Relaxed structures: P63/mmc La(0001) on P42/mnm IrO2(110)

7 cells of La(0001) on 4 of IrO2(110), with [1-100] along [001]; the film is strained by −2.7% and −3.7% in the plane and +4.7% along its normal. The learned potential PET-MAD placed the film on the substrate, for up to three pairs of terminations. DFT then relaxed up to 6 Å on each side of the interface, with the rest of the substrate held and the rest of the film rigid, and the same atoms of each slab alone.

The interface (Ir32La28O64), relaxed in r2SCAN+rVV10:
124
Lattice="-6.3177 0 0 -3.1588 -12.6435 0 0 0 35.84" pbc="T T F"
O -6.318 -12.625 6.758
O -3.159 -12.625 6.758
O -6.318 -6.303 6.758
O -3.159 -6.303 6.758
Ir -7.897 -12.626 7.906
Ir -4.738 -12.626 7.906
O -7.897 -10.668 7.871
O -4.738 -10.668 7.871
O -7.897 -8.263 7.866
O -4.738 -8.263 7.866
Ir -4.738 -6.304 7.906
Ir -1.579 -6.304 7.906
O -4.738 -4.347 7.871
O -1.579 -4.347 7.871
O -4.738 -1.941 7.866
O -1.579 -1.941 7.866
Ir -6.318 -9.465 7.991
Ir -3.159 -9.465 7.991
Ir -6.318 -3.143 7.991
Ir -3.159 -3.143 7.991
O -6.318 -12.631 9.157
O -3.159 -12.631 9.157
O -6.318 -6.309 9.157
O -3.159 -6.309 9.157
O -6.318 -9.501 9.908
O -3.159 -9.501 9.908
O -6.318 -3.18 9.908
O -3.159 -3.18 9.908
O -7.898 -11.432 11.103
O -4.739 -11.432 11.103
Ir -7.897 -9.485 11.106
Ir -4.739 -9.485 11.106
O -7.897 -7.538 11.095
O -4.738 -7.538 11.095
Ir -6.317 -6.323 11.101
Ir -3.159 -6.323 11.101
O -4.739 -5.111 11.103
O -1.58 -5.111 11.103
Ir -4.739 -3.163 11.106
Ir -1.58 -3.163 11.106
O -4.738 -1.217 11.095
O -1.579 -1.217 11.095
Ir -6.317 -0.001 11.101
Ir -3.158 -0.001 11.101
O -6.318 -9.483 12.326
O -3.159 -9.483 12.326
O -6.318 -3.161 12.326
O -3.159 -3.161 12.326
O -6.318 -6.322 13.069
O -3.159 -6.322 13.069
O -3.159 0 13.069
O 0 0 13.069
O -7.892 -10.701 14.261
O -4.734 -10.701 14.26
Ir -6.313 -9.484 14.253
Ir -3.155 -9.485 14.253
O -7.893 -8.269 14.261
O -4.733 -8.265 14.269
Ir -4.738 -6.314 14.28
Ir -1.58 -6.316 14.285
O -4.732 -4.369 14.276
O -1.574 -4.374 14.3
Ir -6.31 -3.161 14.289
Ir -3.156 -3.161 14.289
O -4.732 -1.952 14.28
O -1.574 -1.95 14.303
Ir -4.738 -0.007 14.282
Ir -1.579 -0.007 14.288
O -6.306 -6.292 15.485
O -3.171 -6.294 15.484
O -6.302 -0.028 15.492
O -3.175 -0.027 15.489
O -6.321 -9.495 16.193
O -3.157 -9.503 16.192
O -6.297 -3.16 16.274
O -3.181 -3.159 16.274
O -4.741 -11.435 17.438
Ir -7.897 -9.508 17.374
Ir -4.739 -9.463 17.365
O -7.898 -7.536 17.42
Ir -1.58 -3.166 17.436
O -4.737 -7.525 17.503
O -1.579 -5.13 17.542
Ir -4.738 -3.167 17.535
O -1.579 -1.2 17.515
Ir -3.173 -12.639 17.609
O -7.895 -11.44 17.598
Ir -6.332 -6.332 17.596
Ir -3.145 -6.331 17.604
Ir -3.146 -0.001 17.616
O -4.739 -5.114 17.759
O -4.741 -1.219 17.799
O -6.307 -9.459 18.769
O -3.171 -9.471 18.758
O -6.338 -3.176 18.883
O -3.138 -3.175 18.878
La -4.738 -10.875 19.806
La -7.913 -8.124 19.817
La -4.746 -7.026 19.791
La -1.576 -4.889 19.849
La -1.568 -1.47 19.834
La -7.888 -12.1 19.851
La -4.739 -3.253 20.598
La -6.135 -12.618 23.441
La -6.1 -5.469 23.422
La -2.727 -3.565 23.445
La -6.161 -1.625 23.358
La -2.957 -10.737 23.464
La -6.133 -8.989 23.47
La -2.944 -7.115 23.476
La -8.178 -12.611 26.363
La -5.019 -10.805 26.363
La -8.178 -8.998 26.363
La -5.019 -7.192 26.363
La -1.86 -5.386 26.363
La -5.019 -3.58 26.363
La -1.86 -1.773 26.363
La -3.976 -12.614 29.308
La -7.135 -10.808 29.308
La -3.976 -9.002 29.308
La -7.135 -7.195 29.308
La -3.976 -5.389 29.308
La -7.135 -3.583 29.308
La -3.976 -1.777 29.308

The strained slab of P63/mmc La(0001) alone (La28), relaxed in r2SCAN+rVV10:
28
Lattice="-6.3177 0 0 -3.1588 -12.6435 0 0 0 22.4" pbc="T T F"
La -4.18 -11.579 6.906
La -7.349 -9.783 6.913
La -4.192 -7.953 6.918
La -7.369 -6.182 6.892
La -4.232 -4.356 6.858
La -1.063 -2.519 6.88
La -4.201 -0.727 6.93
La -8.51 -11.58 9.746
La -5.346 -9.797 9.719
La -2.177 -7.979 9.733
La -5.326 -6.173 9.74
La -2.168 -4.363 9.716
La -5.335 -2.573 9.719
La -2.179 -0.747 9.739
La -4.216 -11.577 12.832
La -7.375 -9.77 12.832
La -4.216 -7.964 12.832
La -7.375 -6.158 12.832
La -4.216 -4.352 12.832
La -1.058 -2.546 12.832
La -4.216 -0.739 12.832
La -6.332 -11.58 15.776
La -3.173 -9.774 15.776
La -6.332 -7.968 15.776
La -3.173 -6.161 15.776
La -6.332 -4.355 15.776
La -3.173 -2.549 15.776
La -6.332 -0.743 15.776
